Relaxed structures: Fm-3m NbC(100) on Fm-3m Al(100)

4 cells of NbC(100) on 5 of Al(100), with [01-1] along [01-3]; the film is strained by −0.6% and −0.6% in the plane and +0.4% along its normal. The learned potential PET-MAD placed the film on the substrate, for up to three pairs of terminations. DFT then relaxed up to 6 Å on each side of the interface, with the rest of the substrate held and the rest of the film rigid, and the same atoms of each slab alone.

The interface (30 Al, 24 C and 24 Nb atoms), relaxed in r2SCAN+rVV10:
78
Lattice="2.8127 5.6254 0 -5.6254 2.8127 0 0 0 38.4" pbc="T T F"
Al -1.409 1.403 7.425
Al -4.221 4.216 7.425
Al -1.409 4.216 7.425
Al 1.404 4.216 7.425
Al -1.409 7.028 7.425
Al -2.815 2.811 9.455
Al -0.002 2.811 9.455
Al -2.815 5.624 9.455
Al -0.003 5.624 9.455
Al 2.81 5.624 9.455
Al -1.407 1.406 11.469
Al -4.219 4.219 11.469
Al -1.407 4.219 11.469
Al 1.406 4.219 11.469
Al -1.407 7.031 11.469
Al -5.6 2.824 13.463
Al -2.801 2.787 13.463
Al 0 2.812 13.499
Al -0.025 5.613 13.463
Al -2.825 5.65 13.463
Al -1.48 1.353 15.435
Al -4.166 4.145 15.435
Al -1.459 4.293 15.435
Al 1.48 4.271 15.435
Al -1.407 7.031 15.562
Al 0 2.812 17.031
Al -2.656 2.686 17.564
Al -5.497 2.97 17.566
Al -0.127 5.468 17.566
Al -2.971 5.754 17.568
C -2.117 2.126 19.665
C -4.937 3.504 19.665
C -0.683 4.931 19.665
C -3.503 6.31 19.665
Nb 0.003 2.811 19.859
Nb -2.809 4.217 19.924
Nb 1.408 5.625 19.924
Nb -1.404 7.031 19.877
Nb -2.106 2.123 22.019
C 0.002 2.811 22.017
Nb -4.935 3.516 22.019
C -2.81 4.218 22.042
Nb -0.685 4.92 22.019
C 1.409 5.624 22.042
Nb -3.515 6.311 22.019
C -1.404 7.03 22.012
Nb 0.002 2.811 24.23
Nb -2.81 4.217 24.234
Nb 1.409 5.624 24.234
Nb -1.405 7.031 24.231
C -2.107 2.107 24.273
C -4.92 3.515 24.273
C -0.701 4.921 24.273
C -3.514 6.326 24.273
Nb -2.107 2.108 26.505
C 0.003 2.812 26.505
Nb -4.919 3.515 26.505
C -2.81 4.218 26.505
Nb -0.7 4.921 26.505
C 1.409 5.624 26.505
Nb -3.513 6.327 26.505
C -1.403 7.031 26.505
Nb 0.003 2.812 28.705
Nb -2.81 4.218 28.705
Nb 1.409 5.624 28.705
Nb -1.404 7.031 28.705
C -2.107 2.108 28.757
C -4.919 3.514 28.757
C -0.7 4.92 28.757
C -3.513 6.327 28.757
Nb -2.106 2.109 30.828
Nb -4.919 3.516 30.828
Nb -0.7 4.922 30.828
Nb -3.513 6.328 30.828
C 0.004 2.81 31.049
C -2.809 4.217 31.049
C 1.41 5.623 31.049
C -1.402 7.03 31.049

The strained slab of Fm-3m NbC(100) alone (24 C and 24 Nb atoms), relaxed in r2SCAN+rVV10:
48
Lattice="2.8127 5.6254 0 -5.6254 2.8127 0 0 0 25.6" pbc="T T F"
C -2.099 2.112 7.145
C -4.911 3.519 7.145
C -0.692 4.925 7.145
C -3.505 6.331 7.145
Nb 0.011 2.816 7.336
Nb -2.802 4.222 7.336
Nb 1.417 5.629 7.336
Nb -1.396 7.035 7.336
C 0.011 2.816 9.412
C -2.802 4.222 9.412
C 1.417 5.628 9.412
C -1.395 7.035 9.412
Nb -2.099 2.113 9.477
Nb -4.911 3.519 9.477
Nb -0.692 4.925 9.477
Nb -3.505 6.332 9.477
C -2.098 2.112 11.708
Nb 0.012 2.816 11.652
C -4.911 3.519 11.708
Nb -2.801 4.222 11.652
C -0.692 4.925 11.708
Nb 1.418 5.628 11.652
C -3.504 6.331 11.708
Nb -1.395 7.035 11.652
Nb -2.098 2.112 13.932
C 0.012 2.816 13.932
Nb -4.911 3.519 13.932
C -2.801 4.222 13.932
Nb -0.692 4.925 13.932
C 1.418 5.628 13.932
Nb -3.504 6.331 13.932
C -1.395 7.035 13.932
Nb 0.011 2.816 16.132
Nb -2.801 4.222 16.132
Nb 1.418 5.628 16.132
Nb -1.395 7.035 16.132
C -2.098 2.112 16.184
C -4.911 3.518 16.184
C -0.692 4.924 16.184
C -3.504 6.331 16.184
Nb -2.098 2.113 18.255
Nb -4.911 3.52 18.255
Nb -0.692 4.926 18.255
Nb -3.504 6.332 18.255
C 0.013 2.814 18.476
C -2.8 4.221 18.476
C 1.419 5.627 18.476
C -1.394 7.034 18.476
